Relaxed structures from a DFT study of the B20 CoSi(001) / 7.8 Cl atoms per nm² / B20 CoSi(001) junction

They can include metastable forms and reference structures, such as a clean host or a free molecule. Learned potentials proposed many of the starting structures, and made any amorphous part.

The stack (Cl6Co80Si80), relaxed in r2SCAN under constraints:
166
Lattice="8.7648 0 0 0 8.7648 0 0 0 38" pbc="T T F"
Si 0.047 0.868 6.547
Si 4.429 0.868 6.547
Co 0.915 3.106 6.5
Co 5.297 3.106 6.5
Si 0.047 5.25 6.547
Si 4.429 5.25 6.547
Co 0.915 7.488 6.5
Co 5.297 7.488 6.5
Co 2.191 0.915 7.415
Co 6.574 0.915 7.415
Si 3.059 3.059 7.368
Si 7.441 3.059 7.368
Co 2.191 5.297 7.415
Co 6.574 5.297 7.415
Si 3.059 7.441 7.368
Si 7.441 7.441 7.368
Co 0 0 8.691
Co 4.382 0 8.691
Si 0.868 2.238 8.738
Si 5.25 2.238 8.738
Co 0 4.382 8.691
Co 4.382 4.382 8.691
Si 0.868 6.621 8.738
Si 5.25 6.621 8.738
Si 2.238 0.047 9.559
Si 6.621 0.047 9.559
Co 3.106 2.191 9.606
Co 7.488 2.191 9.606
Si 2.238 4.429 9.559
Si 6.621 4.429 9.559
Co 3.106 6.574 9.606
Co 7.488 6.574 9.606
Si 0.046 0.859 10.935
Si 4.428 0.859 10.935
Co 0.91 3.101 10.884
Co 5.292 3.101 10.884
Si 0.048 5.249 10.935
Si 4.43 5.249 10.935
Co 0.913 7.481 10.892
Co 5.296 7.481 10.892
Si 3.052 3.06 11.744
Si 7.435 3.06 11.744
Co 2.191 0.904 11.791
Co 6.573 0.904 11.791
Co 2.191 5.299 11.793
Co 6.573 5.299 11.793
Si 3.054 7.437 11.76
Si 7.437 7.437 11.76
Si 0.86 2.23 13.107
Si 5.243 2.23 13.107
Co 4.356 4.39 13.076
Co 8.738 4.39 13.076
Si 0.868 6.622 13.144
Si 5.25 6.622 13.144
Co 4.363 8.759 13.081
Co 8.746 8.759 13.081
Co 3.107 2.186 13.948
Co 7.489 2.186 13.948
Si 2.241 0.071 13.981
Si 6.623 0.071 13.981
Si 2.226 4.467 13.954
Si 6.608 4.467 13.954
Co 3.114 6.59 14.009
Co 7.496 6.59 14.009
Co 0.887 3.117 15.188
Co 5.269 3.117 15.188
Co 0.921 7.515 15.239
Co 5.303 7.515 15.239
Si 0.063 0.879 15.442
Si 4.445 0.879 15.442
Si 0.071 5.288 15.44
Si 4.453 5.288 15.44
Si 3.08 3.175 16.004
Si 7.462 3.175 16.004
Co 2.256 5.339 16.135
Co 6.638 5.338 16.135
Co 2.263 1.046 16.153
Co 6.646 1.046 16.152
Si 3.074 7.556 16.209
Si 7.456 7.556 16.209
Cl 1.789 1.29 18.342
Cl 6.172 1.29 18.342
Cl 1.789 4.945 18.318
Cl 6.172 4.945 18.318
Cl 4.007 7.5 18.33
Cl 8.389 7.5 18.33
Co 2.257 0.897 20.525
Co 6.639 0.897 20.525
Co 2.264 5.19 20.508
Co 6.647 5.19 20.508
Si 3.075 7.444 20.451
Si 7.457 7.444 20.451
Si 3.081 3.06 20.656
Si 7.463 3.06 20.656
Si 0.072 0.948 21.22
Si 4.454 0.948 21.22
Si 0.064 5.356 21.217
Si 4.446 5.356 21.217
Co 0.922 7.485 21.421
Co 5.304 7.485 21.421
Co 0.888 3.119 21.472
Co 5.27 3.119 21.472
Si 2.227 1.769 22.706
Si 6.61 1.769 22.706
Co 3.108 4.05 22.712
Co 7.491 4.05 22.712
Si 2.242 6.165 22.679
Si 6.624 6.165 22.679
Co 3.115 8.41 22.651
Co 7.497 8.41 22.651
Si 0.869 8.379 23.516
Si 5.251 8.379 23.516
Co 4.357 1.846 23.584
Co 8.74 1.846 23.584
Si 0.861 4.006 23.553
Si 5.244 4.006 23.553
Co 4.364 6.242 23.579
Co 8.747 6.242 23.579
Co 2.192 0.937 24.867
Co 6.574 0.937 24.867
Si 3.054 3.176 24.917
Si 7.436 3.176 24.917
Co 2.192 5.332 24.869
Co 6.574 5.332 24.869
Si 3.055 7.564 24.9
Si 7.438 7.564 24.9
Si 0.049 0.987 25.725
Si 4.432 0.987 25.725
Si 0.047 5.377 25.725
Si 4.429 5.377 25.725
Co 0.911 3.135 25.776
Co 5.293 3.135 25.776
Co 0.914 7.519 25.768
Co 5.297 7.519 25.768
Si 2.24 1.807 27.101
Si 6.622 1.807 27.101
Co 3.107 4.045 27.054
Co 7.489 4.045 27.054
Si 2.24 6.189 27.101
Si 6.622 6.189 27.101
Co 3.107 8.428 27.054
Co 7.489 8.428 27.054
Si 0.869 3.998 27.922
Si 5.251 3.998 27.922
Si 0.869 8.38 27.922
Si 5.251 8.38 27.922
Co 0.001 1.854 27.969
Co 4.384 1.854 27.969
Co 0.001 6.236 27.969
Co 4.384 6.236 27.969
Co 2.192 0.939 29.245
Co 6.575 0.939 29.245
Co 2.192 5.322 29.245
Co 6.575 5.322 29.245
Si 3.06 3.178 29.293
Si 7.442 3.178 29.293
Si 3.06 7.56 29.293
Si 7.442 7.56 29.293
Si 0.048 0.986 30.113
Si 4.431 0.986 30.113
Si 0.048 5.369 30.113
Si 4.431 5.369 30.113
Co 0.916 3.13 30.16
Co 5.298 3.13 30.16
Co 0.916 7.513 30.16
Co 5.298 7.513 30.16

The stack (Cl6Co80Si80), relaxed in r2SCAN under constraints:
166
Lattice="8.7648 0 0 0 8.7648 0 0 0 38" pbc="T T F"
Si 0.047 0.868 6.547
Si 4.429 0.868 6.547
Co 0.915 3.106 6.5
Co 5.297 3.106 6.5
Si 0.047 5.25 6.547
Si 4.429 5.25 6.547
Co 0.915 7.488 6.5
Co 5.297 7.488 6.5
Co 2.191 0.915 7.415
Co 6.574 0.915 7.415
Si 3.059 3.059 7.368
Si 7.441 3.059 7.368
Co 2.191 5.297 7.415
Co 6.574 5.297 7.415
Si 3.059 7.441 7.368
Si 7.441 7.441 7.368
Co 0 0 8.691
Co 4.382 0 8.691
Si 0.868 2.238 8.738
Si 5.25 2.238 8.738
Co 0 4.382 8.691
Co 4.382 4.382 8.691
Si 0.868 6.621 8.738
Si 5.25 6.621 8.738
Si 2.238 0.047 9.559
Si 6.621 0.047 9.559
Co 3.106 2.191 9.606
Co 7.488 2.191 9.606
Si 2.238 4.429 9.559
Si 6.621 4.429 9.559
Co 3.106 6.574 9.606
Co 7.488 6.574 9.606
Si 0.05 0.863 10.935
Si 4.426 0.863 10.935
Co 0.916 3.1 10.89
Co 5.289 3.101 10.887
Si 0.05 5.246 10.935
Si 4.426 5.245 10.935
Co 0.916 7.482 10.89
Co 5.289 7.483 10.887
Si 7.435 3.059 11.744
Si 7.435 7.442 11.744
Co 2.194 0.911 11.8
Co 6.57 0.91 11.785
Si 3.054 3.055 11.759
Co 2.194 5.293 11.8
Co 6.57 5.292 11.785
Si 3.054 7.438 11.759
Co 4.355 0.004 13.083
Si 0.875 2.235 13.13
Si 5.236 2.234 13.122
Co 4.355 4.387 13.083
Co 8.748 4.381 13.075
Si 0.875 6.618 13.13
Si 5.236 6.617 13.122
Co 8.748 8.763 13.075
Si 6.608 0.075 13.949
Co 7.489 2.191 13.947
Si 6.607 4.458 13.948
Co 7.489 6.574 13.948
Si 2.243 0.078 13.986
Co 3.112 2.205 14.01
Si 2.242 4.46 13.986
Co 3.113 6.588 14.009
Co 0.907 3.122 15.227
Co 5.282 3.127 15.204
Co 0.908 7.504 15.227
Co 5.282 7.509 15.205
Si 0.075 0.896 15.408
Si 0.075 5.279 15.408
Si 4.44 0.885 15.459
Si 4.439 5.268 15.459
Si 7.468 3.173 16.011
Si 7.467 7.555 16.015
Co 2.223 0.994 16.147
Co 6.676 1.004 16.135
Co 2.223 5.378 16.147
Co 6.675 5.386 16.134
Si 3.072 3.177 16.203
Si 3.074 7.559 16.203
Cl 1.527 0.928 18.332
Cl 6.447 0.955 18.333
Cl 3.999 3.123 18.332
Cl 1.526 5.318 18.332
Cl 6.448 5.291 18.331
Cl 4.011 7.505 18.331
Co 2.222 0.868 20.517
Co 6.674 0.86 20.529
Si 3.072 3.069 20.461
Co 6.675 5.242 20.529
Co 2.222 5.252 20.517
Si 3.073 7.452 20.46
Si 7.466 7.455 20.648
Si 7.467 3.072 20.653
Si 4.438 0.978 21.205
Si 4.439 5.36 21.205
Si 0.074 0.966 21.255
Si 0.074 5.35 21.255
Co 0.906 3.124 21.437
Co 0.907 7.507 21.437
Co 5.281 3.119 21.459
Co 5.281 7.501 21.458
Si 2.241 1.786 22.678
Si 6.606 1.788 22.716
Co 3.111 4.041 22.654
Co 7.488 4.055 22.716
Si 2.242 6.168 22.678
Si 6.607 6.171 22.715
Co 3.112 8.423 22.654
Co 7.488 8.437 22.715
Si 0.874 4.011 23.534
Si 5.234 4.012 23.542
Si 0.874 8.393 23.534
Si 5.235 8.394 23.542
Co 4.354 1.86 23.581
Co 8.747 1.865 23.589
Co 4.354 6.242 23.58
Co 8.747 6.248 23.589
Co 2.193 0.953 24.864
Co 6.569 0.954 24.879
Si 3.053 3.191 24.905
Si 7.434 3.187 24.92
Co 2.193 5.336 24.864
Co 6.569 5.336 24.879
Si 3.053 7.573 24.905
Si 7.434 7.569 24.92
Si 0.049 1 25.728
Si 4.425 1.001 25.729
Si 0.049 5.383 25.728
Si 4.425 5.383 25.729
Co 0.915 3.147 25.774
Co 5.288 3.146 25.777
Co 0.915 7.529 25.774
Co 5.288 7.528 25.777
Si 2.237 1.817 27.105
Si 6.619 1.817 27.105
Co 3.105 4.055 27.058
Co 7.487 4.055 27.058
Si 2.237 6.199 27.105
Si 6.619 6.199 27.105
Co 3.105 8.438 27.058
Co 7.487 8.438 27.058
Si 0.866 4.008 27.925
Si 5.249 4.008 27.925
Si 0.866 8.391 27.925
Si 5.249 8.391 27.925
Co 4.381 1.864 27.972
Co 8.763 1.864 27.972
Co 4.381 6.246 27.972
Co 8.763 6.246 27.972
Co 2.19 0.949 29.249
Co 6.572 0.949 29.249
Co 2.19 5.332 29.249
Co 6.572 5.332 29.249
Si 3.057 3.188 29.296
Si 7.44 3.188 29.296
Si 3.057 7.57 29.296
Si 7.44 7.57 29.296
Si 0.046 0.997 30.116
Si 4.428 0.997 30.116
Si 0.046 5.379 30.116
Si 4.428 5.379 30.116
Co 0.913 3.141 30.164
Co 5.296 3.141 30.164
Co 0.913 7.523 30.164
Co 5.296 7.523 30.164

The stack (Cl6Co80Si80), relaxed in r2SCAN under constraints:
166
Lattice="8.7648 0 0 0 8.7648 0 0 0 38" pbc="T T F"
Si 0.047 0.868 6.547
Si 4.429 0.868 6.547
Co 0.915 3.106 6.5
Co 5.297 3.106 6.5
Si 0.047 5.25 6.547
Si 4.429 5.25 6.547
Co 0.915 7.488 6.5
Co 5.297 7.488 6.5
Co 2.191 0.915 7.415
Co 6.574 0.915 7.415
Si 3.059 3.059 7.368
Si 7.441 3.059 7.368
Co 2.191 5.297 7.415
Co 6.574 5.297 7.415
Si 3.059 7.441 7.368
Si 7.441 7.441 7.368
Co 0 0 8.691
Co 4.382 0 8.691
Si 0.868 2.238 8.738
Si 5.25 2.238 8.738
Co 0 4.382 8.691
Co 4.382 4.382 8.691
Si 0.868 6.621 8.738
Si 5.25 6.621 8.738
Si 2.238 0.047 9.559
Si 6.621 0.047 9.559
Co 3.106 2.191 9.606
Co 7.488 2.191 9.606
Si 2.238 4.429 9.559
Si 6.621 4.429 9.559
Co 3.106 6.574 9.606
Co 7.488 6.574 9.606
Si 0.05 0.864 10.935
Si 4.426 0.863 10.935
Co 0.916 3.1 10.89
Co 5.289 3.101 10.887
Si 0.05 5.246 10.935
Si 4.426 5.245 10.935
Co 0.916 7.482 10.89
Co 5.289 7.483 10.887
Si 7.435 3.059 11.744
Si 7.435 7.442 11.744
Co 2.194 0.911 11.8
Co 6.57 0.91 11.785
Si 3.054 3.055 11.759
Co 2.194 5.293 11.8
Co 6.57 5.292 11.785
Si 3.054 7.438 11.759
Co 4.355 0.004 13.083
Si 0.875 2.235 13.13
Si 5.235 2.234 13.122
Co 4.355 4.386 13.083
Co 8.748 4.381 13.075
Si 0.875 6.618 13.13
Si 5.235 6.617 13.122
Co 8.748 8.763 13.075
Si 6.607 0.075 13.949
Co 7.489 2.191 13.948
Si 6.607 4.458 13.948
Co 7.489 6.573 13.948
Si 2.242 0.078 13.986
Co 3.112 2.205 14.01
Si 2.242 4.46 13.986
Co 3.112 6.587 14.01
Co 0.907 3.122 15.227
Co 5.282 3.127 15.205
Co 0.907 7.504 15.227
Co 5.282 7.51 15.205
Si 0.074 0.896 15.408
Si 0.074 5.279 15.408
Si 4.439 0.886 15.459
Si 4.439 5.268 15.459
Si 7.467 3.173 16.013
Si 7.467 7.555 16.013
Co 2.222 0.995 16.147
Co 6.675 1.004 16.135
Co 2.222 5.377 16.147
Co 6.675 5.387 16.135
Si 3.073 3.176 16.204
Si 3.073 7.559 16.204
Cl 1.525 0.93 18.332
Cl 6.447 0.925 18.332
Cl 4.003 3.121 18.331
Cl 1.525 5.313 18.332
Cl 6.447 5.306 18.332
Cl 4.004 7.503 18.331
Co 2.219 0.869 20.517
Co 6.671 0.86 20.53
Si 3.069 3.07 20.462
Co 6.671 5.243 20.53
Co 2.219 5.251 20.517
Si 3.069 7.452 20.462
Si 7.463 3.073 20.652
Si 7.462 7.455 20.651
Si 4.435 0.978 21.205
Si 4.435 5.361 21.205
Si 0.071 0.967 21.256
Si 0.071 5.35 21.256
Co 0.903 3.125 21.437
Co 0.903 7.507 21.437
Co 5.278 3.119 21.459
Co 5.278 7.502 21.459
Si 2.238 1.786 22.679
Si 6.603 1.789 22.716
Co 3.108 4.042 22.655
Co 7.484 4.056 22.716
Si 2.238 6.169 22.679
Si 6.603 6.171 22.716
Co 3.108 8.424 22.655
Co 7.484 8.438 22.716
Si 0.87 4.011 23.534
Si 5.231 4.012 23.542
Si 0.87 8.394 23.534
Si 5.231 8.395 23.542
Co 4.35 1.86 23.581
Co 8.744 1.866 23.59
Co 4.35 6.242 23.581
Co 8.744 6.248 23.59
Co 2.189 0.954 24.864
Co 6.565 0.954 24.88
Si 3.049 3.191 24.905
Si 7.431 3.187 24.92
Co 2.189 5.336 24.864
Co 6.565 5.337 24.88
Si 3.049 7.574 24.905
Si 7.431 7.57 24.92
Si 0.045 1.001 25.729
Si 4.421 1.001 25.73
Si 0.045 5.383 25.729
Si 4.421 5.384 25.73
Co 0.911 3.147 25.774
Co 5.285 3.146 25.777
Co 0.911 7.529 25.774
Co 5.285 7.528 25.777
Si 2.233 1.817 27.106
Si 6.616 1.817 27.106
Co 3.101 4.056 27.059
Co 7.483 4.056 27.059
Si 2.233 6.2 27.106
Si 6.616 6.2 27.106
Co 3.101 8.438 27.059
Co 7.483 8.438 27.059
Si 0.863 4.009 27.926
Si 5.245 4.009 27.926
Si 0.863 8.391 27.926
Si 5.245 8.391 27.926
Co 4.377 1.865 27.973
Co 8.76 1.865 27.973
Co 4.377 6.247 27.973
Co 8.76 6.247 27.973
Co 2.186 0.95 29.25
Co 6.569 0.95 29.25
Co 2.186 5.332 29.25
Co 6.569 5.332 29.25
Si 3.054 3.188 29.297
Si 7.436 3.188 29.297
Si 3.054 7.571 29.297
Si 7.436 7.571 29.297
Si 0.042 0.997 30.117
Si 4.425 0.997 30.117
Si 0.042 5.379 30.117
Si 4.425 5.379 30.117
Co 0.91 3.141 30.164
Co 5.292 3.141 30.164
Co 0.91 7.524 30.164
Co 5.292 7.524 30.164

The stack (Cl6Co80Si80), relaxed in r2SCAN under constraints:
166
Lattice="8.7648 0 0 0 8.7648 0 0 0 38" pbc="T T F"
Si 0.047 0.868 6.547
Si 4.429 0.868 6.547
Co 0.915 3.106 6.5
Co 5.297 3.106 6.5
Si 0.047 5.25 6.547
Si 4.429 5.25 6.547
Co 0.915 7.488 6.5
Co 5.297 7.488 6.5
Co 2.191 0.915 7.415
Co 6.574 0.915 7.415
Si 3.059 3.059 7.368
Si 7.441 3.059 7.368
Co 2.191 5.297 7.415
Co 6.574 5.297 7.415
Si 3.059 7.441 7.368
Si 7.441 7.441 7.368
Co 0 0 8.691
Co 4.382 0 8.691
Si 0.868 2.238 8.738
Si 5.25 2.238 8.738
Co 0 4.382 8.691
Co 4.382 4.382 8.691
Si 0.868 6.621 8.738
Si 5.25 6.621 8.738
Si 2.238 0.047 9.559
Si 6.621 0.047 9.559
Co 3.106 2.191 9.606
Co 7.488 2.191 9.606
Si 2.238 4.429 9.559
Si 6.621 4.429 9.559
Co 3.106 6.574 9.606
Co 7.488 6.574 9.606
Si 0.044 0.861 10.935
Si 4.428 0.865 10.934
Co 0.909 3.099 10.886
Co 5.292 3.102 10.888
Si 0.046 5.248 10.934
Si 4.426 5.244 10.935
Co 0.91 7.484 10.888
Co 5.291 7.482 10.886
Si 3.052 3.058 11.748
Si 7.434 7.441 11.748
Co 2.187 0.909 11.792
Co 6.571 0.914 11.79
Si 7.432 3.057 11.752
Co 2.188 5.296 11.79
Co 6.57 5.291 11.792
Si 3.049 7.439 11.752
Co 4.351 0.003 13.07
Si 0.852 2.231 13.117
Si 5.25 2.237 13.135
Co 4.36 4.38 13.083
Co 8.734 4.385 13.07
Si 0.868 6.619 13.135
Si 5.235 6.614 13.117
Co 8.743 8.763 13.083
Si 2.236 0.067 13.978
Si 6.606 0.081 13.951
Co 3.105 2.183 13.957
Co 7.488 2.212 13.993
Si 6.619 4.45 13.978
Si 2.224 4.464 13.951
Co 3.105 6.594 13.993
Co 7.487 6.566 13.957
Co 0.876 3.14 15.187
Co 5.258 7.522 15.187
Co 5.299 3.121 15.251
Co 0.917 7.503 15.251
Si 0.064 0.901 15.408
Si 4.447 5.284 15.408
Si 4.439 0.891 15.462
Si 0.057 5.274 15.462
Si 3.078 3.16 16.004
Si 7.461 7.542 16.004
Co 2.225 1.048 16.132
Co 6.652 0.952 16.121
Co 2.27 5.335 16.121
Co 6.607 5.43 16.132
Si 7.437 3.176 16.22
Si 3.055 7.559 16.22
Cl 1.478 1.037 18.273
Cl 8.206 3.369 18.336
Cl 5.86 5.419 18.273
Cl 3.824 7.751 18.336
Cl 6.726 0.407 18.426
Cl 2.343 4.79 18.425
Si 2.311 1.345 20.381
Si 6.693 5.727 20.381
Si 6.687 1.365 20.506
Co 3.107 3.535 20.533
Co 7.528 3.513 20.494
Si 2.305 5.747 20.506
Co 3.146 7.895 20.494
Co 7.489 7.917 20.532
Si 5.293 3.427 21.13
Si 0.911 7.809 21.13
Si 0.923 3.389 21.221
Si 5.305 7.771 21.221
Co 0.08 1.263 21.414
Co 4.469 1.277 21.356
Co 4.462 5.645 21.414
Co 0.086 5.66 21.356
Co 2.253 0.361 22.584
Co 6.614 0.375 22.628
Si 3.127 2.614 22.619
Si 7.511 2.615 22.645
Co 6.635 4.744 22.584
Co 2.231 4.758 22.628
Si 3.128 6.997 22.645
Si 7.509 6.996 22.619
Si 0.118 0.382 23.475
Si 4.483 0.4 23.46
Co 1.003 2.531 23.523
Co 5.378 2.544 23.513
Si 0.101 4.782 23.46
Si 4.5 4.764 23.475
Co 0.996 6.926 23.513
Co 5.386 6.914 23.523
Si 2.305 1.209 24.84
Si 6.683 1.212 24.843
Co 3.166 3.446 24.8
Co 7.548 3.453 24.801
Si 2.301 5.594 24.843
Si 6.687 5.591 24.84
Co 3.165 7.836 24.801
Co 7.548 7.828 24.8
Co 0.061 1.254 25.708
Co 4.444 1.255 25.706
Si 0.927 3.401 25.66
Si 5.309 3.4 25.659
Co 0.062 5.638 25.706
Co 4.444 5.637 25.708
Si 0.926 7.783 25.659
Si 5.309 7.784 25.66
Co 2.249 0.346 26.987
Co 6.632 0.346 26.987
Si 3.117 2.585 27.035
Si 7.499 2.585 27.035
Co 2.249 4.729 26.987
Co 6.632 4.729 26.987
Si 3.117 6.967 27.035
Si 7.499 6.967 27.035
Si 0.105 0.393 27.855
Si 4.488 0.393 27.855
Co 0.973 2.538 27.902
Co 5.355 2.538 27.902
Si 0.105 4.776 27.855
Si 4.488 4.776 27.855
Co 0.973 6.92 27.902
Co 5.355 6.92 27.902
Si 2.296 1.214 29.226
Si 6.679 1.214 29.226
Co 3.164 3.452 29.179
Co 7.546 3.452 29.179
Si 2.296 5.596 29.226
Si 6.679 5.596 29.226
Co 3.164 7.835 29.179
Co 7.546 7.835 29.179
Si 0.926 3.405 30.046
Si 5.308 3.405 30.046
Si 0.926 7.787 30.046
Si 5.308 7.787 30.046
Co 0.058 1.261 30.093
Co 4.441 1.261 30.093
Co 0.058 5.643 30.093
Co 4.441 5.643 30.093

The stack (Cl6Co81Si81), relaxed in r2SCAN under constraints:
168
Lattice="8.7648 0 0 0 8.7648 0 0 0 38" pbc="T T F"
Si 0.047 0.868 6.547
Si 4.429 0.868 6.547
Co 0.915 3.106 6.5
Co 5.297 3.106 6.5
Si 0.047 5.25 6.547
Si 4.429 5.25 6.547
Co 0.915 7.488 6.5
Co 5.297 7.488 6.5
Co 2.191 0.915 7.415
Co 6.574 0.915 7.415
Si 3.059 3.059 7.368
Si 7.441 3.059 7.368
Co 2.191 5.297 7.415
Co 6.574 5.297 7.415
Si 3.059 7.441 7.368
Si 7.441 7.441 7.368
Co 0 0 8.691
Co 4.382 0 8.691
Si 0.868 2.238 8.738
Si 5.25 2.238 8.738
Co 0 4.382 8.691
Co 4.382 4.382 8.691
Si 0.868 6.621 8.738
Si 5.25 6.621 8.738
Si 2.238 0.047 9.559
Si 6.621 0.047 9.559
Co 3.106 2.191 9.606
Co 7.488 2.191 9.606
Si 2.238 4.429 9.559
Si 6.621 4.429 9.559
Co 3.106 6.574 9.606
Co 7.488 6.574 9.606
Si 0.047 0.864 10.938
Si 4.432 0.865 10.936
Co 0.911 3.099 10.89
Co 5.298 3.1 10.888
Si 0.044 5.244 10.936
Si 4.432 5.246 10.933
Co 0.909 7.484 10.888
Co 5.296 7.485 10.886
Si 3.057 3.06 11.749
Si 3.055 7.446 11.745
Co 2.192 0.915 11.79
Co 6.574 0.91 11.797
Si 7.435 3.054 11.756
Co 2.19 5.297 11.781
Co 6.572 5.291 11.793
Si 7.436 7.439 11.753
Co 4.369 0.003 13.081
Co 8.741 0.001 13.084
Si 0.864 2.234 13.137
Si 5.253 2.239 13.135
Co 4.37 4.383 13.072
Co 8.733 4.376 13.074
Si 0.862 6.61 13.129
Si 5.246 6.612 13.121
Si 2.238 0.082 13.947
Si 2.228 4.452 13.927
Si 6.617 0.071 13.976
Co 3.128 2.229 13.975
Co 7.487 2.186 13.999
Si 6.612 4.451 13.981
Co 3.113 6.584 13.951
Co 7.489 6.559 13.978
Co 0.907 3.137 15.224
Co 5.277 3.134 15.236
Co 0.885 7.515 15.214
Co 5.274 7.497 15.212
Si 4.475 0.895 15.438
Si 0.068 0.904 15.472
Si 0.047 5.272 15.495
Si 4.44 5.288 15.494
Co 2.264 0.984 16.035
Si 3.055 7.559 16.049
Si 3.056 3.229 16.115
Si 7.449 3.155 16.104
Co 2.215 5.419 16.079
Si 7.435 7.526 16.058
Co 6.66 0.974 16.205
Co 6.646 5.376 16.195
Si 1.987 5.676 18.241
Cl 6.398 0.623 18.456
Cl 3.39 2.602 18.519
Cl 6.342 5.164 18.458
Cl 0.044 2.918 18.681
Cl 0.357 7.205 18.726
Cl 3.67 7.159 18.745
Co 1.862 3.877 19.576
Si 7.413 0.716 20.794
Co 8.26 2.953 20.83
Si 7.372 5.13 20.788
Co 3.821 2.88 20.869
Si 3.035 5.151 20.933
Co 8.288 7.316 20.874
Co 3.817 7.36 20.937
Si 3.014 0.716 21.027
Si 6.051 2.853 21.497
Si 6.048 7.223 21.513
Si 1.65 2.809 21.66
Si 1.653 7.225 21.68
Co 0.804 0.678 21.814
Co 5.219 0.705 21.788
Co 0.806 5.077 21.766
Co 5.193 5.08 21.781
Si 8.224 2.023 23.014
Co 3.002 4.141 23.048
Co 7.361 4.142 22.998
Si 8.229 6.385 23.024
Co 7.372 8.519 22.996
Si 3.892 2.024 23.068
Si 3.88 6.394 23.076
Co 3.013 8.528 23.094
Co 1.743 1.943 23.939
Co 6.13 1.945 23.929
Si 0.844 4.183 23.868
Si 5.247 4.18 23.873
Co 1.732 6.326 23.947
Co 6.125 6.333 23.932
Si 0.846 8.561 23.897
Si 5.255 8.56 23.885
Co 3.916 2.861 25.226
Co 8.292 2.857 25.203
Si 7.427 4.996 25.247
Co 3.922 7.237 25.235
Co 8.29 7.235 25.209
Si 3.054 0.626 25.277
Si 7.431 0.618 25.253
Si 3.051 5.003 25.263
Co 0.804 0.664 26.124
Co 5.199 0.666 26.127
Si 1.669 2.812 26.075
Si 6.06 2.81 26.073
Co 0.803 5.044 26.119
Co 5.196 5.044 26.122
Si 1.671 7.191 26.079
Si 6.061 7.19 26.077
Co 2.998 4.136 27.405
Co 7.381 4.136 27.405
Co 2.998 8.519 27.405
Co 7.381 8.519 27.405
Si 3.866 1.992 27.452
Si 8.248 1.992 27.452
Si 3.866 6.375 27.452
Si 8.248 6.375 27.452
Co 1.722 1.945 28.32
Co 6.104 1.945 28.32
Si 0.854 4.184 28.273
Si 5.237 4.184 28.273
Co 1.722 6.328 28.32
Co 6.104 6.328 28.32
Si 0.854 8.566 28.273
Si 5.237 8.566 28.273
Si 3.045 0.622 29.644
Si 7.428 0.622 29.644
Co 3.913 2.86 29.596
Co 8.295 2.86 29.596
Si 3.045 5.004 29.644
Si 7.428 5.004 29.644
Co 3.913 7.242 29.596
Co 8.295 7.242 29.596
Co 0.807 0.669 30.511
Co 5.189 0.669 30.511
Si 1.675 2.813 30.464
Si 6.057 2.813 30.464
Co 0.807 5.051 30.511
Co 5.189 5.051 30.511
Si 1.675 7.195 30.464
Si 6.057 7.195 30.464
